Relaxed surfaces of PHgCuS4 (Pna21)

Miller indices refer to the conventional cell with roughly a = 12.8 Å, b = 7.4 Å, c = 6.1 Å. A slab's termination, or an adsorbate's site, needn't be the most stable one. Unless it was free, the lattice is the bulk crystal's, which may come from another functional.

A (100) slab (4 Cu, 4 Hg, 4 P and 16 S atoms), relaxed in r2SCAN:
28
Lattice="6.1808 0 0 0 7.44 0 0 0 25.1734" pbc="T T F"
S 4.016 1.865 7.144
S 3.927 5.065 7.189
S 1.08 3.208 7.801
Cu 6.072 5.041 7.9
P 3.13 3.396 8.13
Hg 3.068 7.295 8.321
S 0.52 7.099 8.509
S 3.512 3.507 10.183
Hg 6.085 3.486 10.195
P 6.171 7.174 10.518
S 4.126 7.11 10.668
S 0.801 1.405 11.416
Cu 3.099 1.585 11.383
S 0.759 5.571 11.591
S 3.849 1.869 13.583
Cu 0.008 5.855 13.79
S 3.891 6.035 13.758
S 1.035 0.33 14.505
P 3.081 0.266 14.656
S 0.422 3.933 14.99
Hg 2.994 3.954 14.978
S 3.611 0.341 16.664
Hg 6.158 0.145 16.852
P 0.04 4.044 17.043
Cu 2.981 2.399 17.273
S 4.17 4.232 17.372
S 0.836 2.375 17.985
S 0.926 5.575 18.029

A (310) slab (12 Cu, 12 Hg, 12 P and 48 S atoms), relaxed in r2SCAN:
84
Lattice="6.1808 0 0 0 25.8476 0 0 0 25.4934" pbc="T T F"
S 0.412 21.066 6.927
S 4.034 23.869 7.124
S 4.009 11.456 7.448
Hg 2.677 21.802 7.364
S 0.797 8.976 7.588
Cu 6.139 10.993 8.069
Hg 3.262 9.189 8.163
S 1.074 24.747 8.299
S 4.466 7.15 8.585
P 6.132 20.217 8.747
P 3.112 24.726 8.712
S 3.935 0.788 8.766
S 4.055 20.165 8.839
S 1.098 12.683 8.872
S 0.666 18.348 8.879
S 1.137 5.88 9.029
S 3.994 14.251 9.028
P 0.254 7.657 9.133
P 3.149 12.45 9.093
Cu 6.057 0.317 9.427
Cu 3.19 5.92 9.865
S 0.75 21.276 10.388
Cu 3.052 21.449 10.452
Hg 6.026 23.601 10.517
S 3.449 23.756 10.525
S 3.508 11.218 10.759
Hg 6.133 11.182 10.817
Cu 6.143 17.655 10.925
Hg 2.977 1.786 10.952
S 0.521 8.588 10.967
S 0.411 15.36 11.034
S 3.853 17.81 11.041
S 0.456 1.718 11.065
S 3.98 4.23 11.09
Hg 2.94 15.439 11.062
S 1.006 5.127 12.417
S 3.83 7.01 12.585
S 0.984 18.83 12.597
S 3.763 20.663 12.606
P 3.044 5.06 12.726
Cu 6.138 7.13 12.733
P 3.037 18.741 12.679
P 6.128 0.682 12.815
Cu 3.047 12.293 12.76
P 6.134 14.362 12.767
S 4.074 0.593 12.897
S 0.739 12.413 12.908
S 0.673 24.607 12.887
S 4.097 14.296 13.077
Hg 6.03 3.984 14.431
S 0.89 15.193 14.404
S 3.546 17.705 14.428
S 0.762 1.613 14.452
S 3.501 4.063 14.46
S 3.611 10.835 14.527
Hg 6.067 17.637 14.541
Cu 3.052 1.767 14.569
S 0.418 8.204 14.735
Hg 3.043 8.241 14.676
S 0.358 21.514 14.968
Hg 2.935 21.67 14.976
Cu 6.143 23.821 15.041
S 3.841 23.995 15.106
Cu 0.099 13.503 15.628
Cu 2.966 19.106 16.066
P 0.059 6.973 16.401
P 3.344 11.766 16.361
S 0.904 5.172 16.466
S 4.227 13.543 16.465
S 3.756 1.075 16.614
S 4.188 6.739 16.622
S 0.844 18.635 16.727
S 0.965 25.105 16.655
P 3.042 25.054 16.746
P 0.022 20.544 16.781
S 1.376 12.273 16.908
S 4.165 20.523 17.194
Hg 0.171 10.234 17.331
Cu 3.049 8.43 17.424
S 3.888 10.447 17.905
S 0.919 7.967 18.046
Hg 5.767 23.469 18.129
S 0.944 21.402 18.369
S 3.502 24.205 18.566

A (010) slab (8 Cu, 8 Hg, 8 P and 32 S atoms), relaxed in r2SCAN:
56
Lattice="6.1808 0 0 0 13.0351 0 0 0 28.9204" pbc="T T F"
S 3.809 5.1 6.819
S 1.297 7.877 7.394
Cu 3.305 6.987 7.991
S 0.874 4.463 8.236
S 4.532 8.821 8.15
P 2.965 4.227 8.391
S 3.353 2.235 8.62
P 0.308 8.69 8.901
Hg 5.758 2.5 9.089
S 0.812 10.678 9.346
Hg 3.298 10.206 9.671
S 3.692 5.443 9.99
Cu 5.999 5.285 10.12
S 0.529 7.482 10.598
S 0.739 1.067 10.846
Cu 0.014 11.903 11.165
S 3.904 11.979 11.325
S 0.404 4.216 12.168
Hg 2.965 4.404 12.216
S 4.074 2.057 12.341
P 6.126 2.203 12.407
Hg 6.144 8.933 12.582
S 3.558 9.014 12.847
P 3.073 11.031 12.983
S 1.025 11.198 13.102
S 0.753 1.306 14.064
Cu 3.047 1.257 14.208
S 3.854 5.595 14.363
S 3.854 12.112 14.558
Cu 3.047 7.775 14.712
S 0.753 7.824 14.856
S 1.025 4.68 15.818
P 3.073 4.514 15.937
S 3.558 2.496 16.073
Hg 6.144 2.415 16.338
P 6.126 8.72 16.513
S 4.074 8.574 16.579
Hg 2.965 10.921 16.704
S 0.404 10.733 16.752
S 3.904 5.461 17.595
Cu 0.014 5.385 17.756
S 0.739 7.585 18.074
S 0.529 0.965 18.322
Cu 5.999 11.802 18.8
S 3.692 11.961 18.93
Hg 3.298 3.689 19.25
S 0.812 4.16 19.575
Hg 5.758 9.017 19.831
P 0.308 2.173 20.019
S 3.353 8.753 20.3
P 2.965 10.745 20.529
S 0.874 10.98 20.685
S 4.532 2.304 20.77
Cu 3.305 0.469 20.929
S 1.297 1.359 21.526
S 3.809 11.618 22.101

A (110) slab (8 Cu, 8 Hg, 8 P and 32 S atoms), relaxed in r2SCAN:
56
Lattice="6.1808 0 0 0 15.0089 0 0 0 25.2145" pbc="T T F"
S 0.348 14.519 6.847
S 0.664 11.18 7.17
S 1.131 4.145 7.315
S 4.459 5.45 7.575
S 0.762 7.576 7.626
Hg 2.621 14.856 7.592
S 4.027 12.736 8.021
P 6.112 12.852 7.989
Cu 3.165 3.764 8.105
Hg 3.206 7.395 8.227
P 0.252 5.661 8.27
S 4.021 1.741 8.485
Cu 0.082 9.551 8.651
S 3.973 9.633 8.899
S 0.716 12.947 9.935
S 1.011 1.862 9.987
Cu 3.009 13.078 10.044
P 3.04 1.741 10.326
S 0.6 5.486 10.327
S 1.048 9.803 10.725
P 3.094 9.65 10.775
S 3.797 3.48 11.142
Cu 6.089 3.439 11.209
Hg 6.013 14.915 11.24
S 3.467 14.995 11.331
Hg 6.137 7.647 11.477
S 3.827 11.413 11.54
S 3.582 7.889 11.776
S 0.492 3.431 13.438
Hg 3.047 3.674 13.737
S 0.737 14.917 13.674
S 0.377 11.335 13.883
Cu 2.998 7.881 14.005
Hg 2.923 11.414 13.974
S 0.707 7.841 14.072
P 0.004 1.671 14.439
S 4.138 1.518 14.49
S 3.691 5.834 14.887
P 6.13 9.58 14.889
S 4.101 9.459 15.227
Cu 6.1 13.251 15.17
S 3.807 13.383 15.279
S 0.883 1.688 16.315
Cu 3.172 1.77 16.564
S 0.931 9.579 16.729
P 3.342 5.66 16.944
Hg 0.116 3.926 16.988
Cu 0.075 7.557 17.11
P 3.021 13.478 17.225
S 0.937 13.594 17.194
S 3.852 3.745 17.589
S 1.369 5.871 17.639
Hg 5.712 11.474 17.623
S 4.222 7.175 17.899
S 3.755 0.141 18.044
S 3.438 11.811 18.367
